Relaxed structures: Pnma TcP3(100) on P42/mnm MgF2(110)

5 cells of TcP3(100) on 4 of MgF2(110), with [011] along [001]; the film is strained by +3.4% and −4.6% in the plane and +0.9% along its normal. The learned potential PET-MAD placed the film on the substrate, for up to three pairs of terminations. DFT then relaxed up to 6 Å on each side of the interface, with the rest of the substrate held and the rest of the film rigid, and the same atoms of each slab alone.

The interface (96 F, 48 Mg, 90 P and 30 Tc atoms), relaxed in r2SCAN+rVV10:
264
Lattice="-6.0533 0 0 -3.0267 -12.9721 0 0 0 56" pbc="T T F"
F -6.056 -12.966 6.814
F -3.029 -12.966 6.814
F -6.056 -6.48 6.814
F -3.029 -6.48 6.814
F -7.565 -10.955 8.012
F -4.538 -10.955 8.012
F -7.565 -8.503 8.001
F -4.538 -8.503 8.001
Mg -4.542 -6.486 7.964
Mg -1.515 -6.486 7.964
F -4.538 -4.469 8.012
F -1.512 -4.469 8.012
F -4.538 -2.017 8.001
F -1.511 -2.017 8.001
Mg -4.542 0.001 7.964
Mg -1.515 0.001 7.964
Mg -6.052 -9.729 8.219
Mg -3.025 -9.729 8.219
Mg -6.052 -3.243 8.219
Mg -3.025 -3.243 8.219
F -6.055 -6.49 9.37
F -3.029 -6.49 9.37
F -3.029 -0.004 9.37
F -0.002 -0.004 9.37
F -6.053 -9.724 10.127
F -3.027 -9.724 10.127
F -6.053 -3.238 10.127
F -3.027 -3.238 10.127
Mg -6.053 -6.486 11.343
Mg -3.026 -6.486 11.343
Mg -3.026 0 11.343
Mg 0 0 11.343
F -7.566 -11.684 11.376
F -4.54 -11.684 11.376
Mg -7.567 -9.727 11.424
Mg -4.54 -9.727 11.424
F -7.566 -7.771 11.381
F -4.539 -7.771 11.381
F -4.54 -5.198 11.376
F -1.513 -5.198 11.376
Mg -4.54 -3.241 11.424
Mg -1.513 -3.241 11.424
F -4.539 -1.285 11.381
F -1.513 -1.285 11.381
F -6.053 -9.729 12.674
F -3.027 -9.729 12.674
F -6.053 -3.243 12.674
F -3.027 -3.243 12.674
F -6.053 -6.486 13.358
F -3.027 -6.486 13.358
F -3.027 0 13.358
F 0 0 13.358
F -7.567 -11.009 14.637
F -4.54 -11.009 14.637
Mg -6.053 -9.729 14.637
Mg -3.027 -9.729 14.637
F -7.567 -8.45 14.637
F -4.54 -8.45 14.637
Mg -4.54 -6.486 14.637
Mg -1.513 -6.486 14.637
F -4.54 -4.523 14.637
F -1.513 -4.523 14.637
Mg -6.053 -3.243 14.637
Mg -3.027 -3.243 14.637
F -4.54 -1.963 14.637
F -1.513 -1.963 14.637
Mg -4.54 0 14.637
Mg -1.513 0 14.637
F -6.053 -6.486 15.917
F -3.027 -6.486 15.917
F -3.027 0 15.917
F 0 0 15.917
F -6.053 -9.729 16.601
F -3.027 -9.729 16.601
F -6.053 -3.243 16.601
F -3.027 -3.243 16.601
F -7.567 -11.693 17.881
F -4.54 -11.693 17.881
Mg -7.567 -9.729 17.881
Mg -4.54 -9.729 17.881
F -7.567 -7.766 17.881
F -4.54 -7.766 17.881
Mg -6.053 -6.486 17.881
Mg -3.027 -6.486 17.881
F -4.54 -5.206 17.881
F -1.513 -5.206 17.881
Mg -4.54 -3.243 17.881
Mg -1.513 -3.243 17.881
F -4.54 -1.28 17.881
F -1.513 -1.28 17.881
Mg -3.027 0 17.881
Mg 0 0 17.881
F -6.053 -9.729 19.16
F -3.027 -9.729 19.16
F -6.053 -3.243 19.16
F -3.027 -3.243 19.16
F -6.053 -6.486 19.844
F -3.027 -6.486 19.844
F -3.027 0 19.844
F 0 0 19.844
Mg -4.545 -12.967 21.118
F -7.566 -11.004 21.139
F -4.538 -11.005 21.138
F -7.564 -8.45 21.147
Mg -7.555 -6.489 21.13
Mg -4.552 -6.488 21.118
F -4.545 -4.534 21.111
F -1.51 -4.53 21.136
Mg -6.049 -3.245 21.148
Mg -3.033 -3.249 21.142
F -4.539 -1.957 21.118
F -1.516 -1.958 21.149
Mg -4.538 0.001 21.101
Mg -6.052 -9.73 21.163
Mg -3.025 -9.728 21.163
F -4.539 -8.452 21.152
F -9.067 -12.954 22.385
F -6.073 -12.904 22.395
F -6.043 -6.54 22.45
F -3.038 -6.49 22.388
F -6.027 -3.276 23.11
F -3.058 -3.268 23.097
F -6.05 -9.734 23.173
F -3.014 -9.741 23.157
Mg -6.054 -12.94 24.346
F -4.515 -11.704 24.327
Mg -3.026 -6.436 24.295
F -4.5 -1.244 24.309
F -1.59 -1.232 24.286
Mg -0.021 -0.066 24.305
F -7.629 -7.771 24.389
F -4.584 -5.256 24.415
F -1.472 -5.241 24.375
Mg -1.52 -3.228 24.376
Mg -7.545 -9.743 24.502
Mg -4.532 -9.739 24.5
Mg -6.075 -6.543 24.466
Mg -4.534 -3.246 24.528
F -7.597 -11.752 24.598
F -4.495 -7.744 24.571
F -2.937 -3.545 25.616
F -6.138 -2.735 25.576
F -2.996 -9.803 25.72
F -6.043 -9.739 25.778
P -6.988 -6.665 27.297
P -4.937 -12.111 27.382
P -5.321 -4.302 27.449
P -3.624 -1.539 27.376
P -3.416 -9.124 27.81
Tc -5.489 -10.005 28.271
Tc -3.09 -6.932 28.265
Tc -5.799 -2.053 28.322
Tc -7.193 -12.436 28.38
Tc -1.503 -4.519 28.354
P -5.468 -7.631 28.594
P -3.417 -12.852 28.749
P -7.757 -10.223 28.709
P -2.079 -2.356 28.718
P -3.803 -4.878 28.855
P -4.528 -10.25 30.326
P -2.47 -7.61 30.304
P -6.288 -12.806 30.373
P -6.766 -5.055 30.35
P -5.005 -2.426 30.357
P -2.362 -9.739 30.735
P -6.364 -7.183 30.661
P -2.866 -1.942 30.745
P -4.129 -12.346 30.76
P -4.655 -4.524 30.8
P -3.348 -7.184 32.344
P -7.015 -12.385 32.394
P -5.208 -9.798 32.379
P -1.549 -4.612 32.363
P -5.789 -1.999 32.375
Tc -3.217 -12.767 32.865
Tc -7.454 -10.173 32.865
Tc -5.638 -7.578 32.865
Tc -3.822 -4.984 32.865
Tc -2.006 -2.389 32.865
P -3.694 -10.61 33.754
P -1.878 -8.016 33.754
P -6.115 -5.421 33.754
P -4.299 -2.827 33.754
P -2.483 -0.232 33.754
P -6.723 -10.608 35.067
P -4.907 -8.014 35.067
P -3.091 -5.419 35.067
P -1.275 -2.825 35.067
P -5.512 -0.23 35.067
Tc -6.244 -12.768 35.953
Tc -4.428 -10.173 35.953
Tc -2.612 -7.579 35.953
Tc -6.849 -4.984 35.953
Tc -5.034 -2.39 35.953
P -3.971 -12.369 36.456
P -8.209 -9.774 36.456
P -6.393 -7.18 36.456
P -4.577 -4.586 36.456
P -2.761 -1.991 36.456
P -7.104 -12.278 38.089
P -5.288 -9.683 38.089
P -3.472 -7.089 38.089
P -1.656 -4.495 38.089
P -5.894 -1.9 38.089
P -3.19 -12.762 38.474
P -7.427 -10.168 38.474
P -5.611 -7.573 38.474
P -3.795 -4.979 38.474
P -1.979 -2.384 38.474
P -6.33 -12.676 40.106
P -4.514 -10.082 40.106
P -2.698 -7.487 40.106
P -6.935 -4.893 40.106
P -5.119 -2.299 40.106
Tc -4.052 -12.281 40.608
Tc -8.289 -9.687 40.608
Tc -6.473 -7.092 40.608
Tc -4.657 -4.498 40.608
Tc -2.841 -1.903 40.608
P -7.812 -11.842 41.497
P -5.996 -9.247 41.497
P -4.18 -6.653 41.497
P -2.364 -4.058 41.497
P -0.548 -1.464 41.497
P -4.784 -11.841 42.811
P -2.968 -9.246 42.811
P -7.205 -6.652 42.811
P -5.389 -4.057 42.811
P -3.573 -1.463 42.811
Tc -7.077 -12.282 43.697
Tc -5.261 -9.688 43.697
Tc -3.445 -7.093 43.697
Tc -1.629 -4.499 43.697
Tc -5.867 -1.905 43.697
P -3.303 -12.679 44.203
P -7.54 -10.084 44.203
P -5.724 -7.49 44.203
P -3.908 -4.896 44.203
P -2.092 -2.301 44.203
P -6.234 -12.715 45.838
P -4.418 -10.12 45.838
P -2.602 -7.526 45.838
P -6.839 -4.932 45.838
P -5.023 -2.337 45.838
P -4.095 -12.23 46.206
P -2.279 -9.635 46.206
P -6.517 -7.041 46.206
P -4.701 -4.447 46.206
P -2.885 -1.852 46.206
P -6.965 -12.307 47.907
P -5.149 -9.712 47.907
P -3.333 -7.118 47.907
P -1.517 -4.523 47.907
P -5.755 -1.929 47.907
Tc -3.266 -12.658 48.209
Tc -7.503 -10.064 48.209
Tc -5.687 -7.47 48.209
Tc -3.872 -4.875 48.209
Tc -2.055 -2.281 48.209
P -3.608 -10.501 49.186
P -7.845 -7.907 49.186
P -6.029 -5.312 49.186
P -4.213 -2.718 49.186
P -2.397 -0.123 49.186

The strained slab of Pnma TcP3(100) alone (90 P and 30 Tc atoms), relaxed in r2SCAN+rVV10:
120
Lattice="-6.0533 0 0 -3.0267 -12.9721 0 0 0 35.84" pbc="T T F"
P -5.001 -12.118 6.956
P -7.08 -6.765 6.954
P -5.402 -4.21 6.961
P -3.675 -1.65 6.979
P -3.453 -9.208 7.392
Tc -3.15 -6.974 7.899
Tc -7.214 -12.479 7.98
Tc -5.539 -10.087 8.006
Tc -1.506 -4.553 7.96
Tc -5.871 -2.032 7.992
P -5.53 -7.689 8.222
P -3.466 -12.832 8.348
P -7.813 -10.262 8.354
P -3.862 -4.892 8.375
P -2.144 -2.407 8.37
P -2.509 -7.624 9.93
P -6.307 -12.831 9.98
P -4.549 -10.261 9.998
P -6.786 -5.087 9.959
P -5.051 -2.442 9.997
P -6.396 -7.217 10.292
P -4.154 -12.369 10.384
P -2.386 -9.752 10.387
P -4.676 -4.55 10.383
P -2.908 -1.967 10.384
P -7.042 -12.407 12.008
P -5.238 -9.818 12.031
P -3.377 -7.208 11.975
P -1.573 -4.633 11.982
P -5.823 -2.026 12.012
Tc -3.245 -12.789 12.493
Tc -7.482 -10.195 12.493
Tc -5.666 -7.601 12.493
Tc -3.85 -5.006 12.493
Tc -2.034 -2.412 12.493
P -3.722 -10.632 13.382
P -1.906 -8.038 13.382
P -6.143 -5.444 13.382
P -4.327 -2.849 13.382
P -2.511 -0.255 13.382
P -6.75 -10.63 14.694
P -4.934 -8.036 14.694
P -3.118 -5.441 14.694
P -1.302 -2.847 14.694
P -5.54 -0.253 14.694
Tc -6.272 -12.79 15.581
Tc -4.456 -10.195 15.581
Tc -2.64 -7.601 15.581
Tc -6.877 -5.006 15.581
Tc -5.061 -2.412 15.581
P -3.999 -12.391 16.083
P -8.236 -9.797 16.083
P -6.42 -7.202 16.083
P -4.604 -4.608 16.083
P -2.788 -2.014 16.083
P -7.132 -12.3 17.717
P -5.316 -9.706 17.717
P -3.5 -7.111 17.717
P -1.684 -4.517 17.717
P -5.921 -1.923 17.717
P -3.217 -12.784 18.101
P -7.455 -10.19 18.101
P -5.639 -7.595 18.101
P -3.823 -5.001 18.101
P -2.007 -2.407 18.101
P -6.357 -12.699 19.734
P -4.541 -10.104 19.734
P -2.725 -7.51 19.734
P -6.963 -4.915 19.734
P -5.147 -2.321 19.734
Tc -4.079 -12.303 20.236
Tc -8.317 -9.709 20.236
Tc -6.501 -7.114 20.236
Tc -4.685 -4.52 20.236
Tc -2.869 -1.926 20.236
P -7.839 -11.864 21.125
P -6.023 -9.27 21.125
P -4.207 -6.675 21.125
P -2.391 -4.081 21.125
P -0.575 -1.486 21.125
P -4.812 -11.863 22.439
P -2.996 -9.268 22.439
P -7.233 -6.674 22.439
P -5.417 -4.08 22.439
P -3.601 -1.485 22.439
Tc -7.105 -12.305 23.325
Tc -5.289 -9.71 23.325
Tc -3.473 -7.116 23.325
Tc -1.657 -4.521 23.325
Tc -5.894 -1.927 23.325
P -3.331 -12.701 23.83
P -7.568 -10.107 23.83
P -5.752 -7.512 23.83
P -3.936 -4.918 23.83
P -2.12 -2.323 23.83
P -6.262 -12.737 25.465
P -4.446 -10.143 25.465
P -2.63 -7.548 25.465
P -6.867 -4.954 25.465
P -5.051 -2.36 25.465
P -4.123 -12.252 25.833
P -2.307 -9.658 25.833
P -6.544 -7.063 25.833
P -4.728 -4.469 25.833
P -2.912 -1.874 25.833
P -6.993 -12.329 27.534
P -5.177 -9.735 27.534
P -3.361 -7.14 27.534
P -1.545 -4.546 27.534
P -5.782 -1.951 27.534
Tc -3.294 -12.681 27.836
Tc -7.531 -10.086 27.836
Tc -5.715 -7.492 27.836
Tc -3.899 -4.897 27.836
Tc -2.083 -2.303 27.836
P -3.635 -10.523 28.813
P -7.873 -7.929 28.813
P -6.057 -5.334 28.813
P -4.241 -2.74 28.813
P -2.425 -0.146 28.813
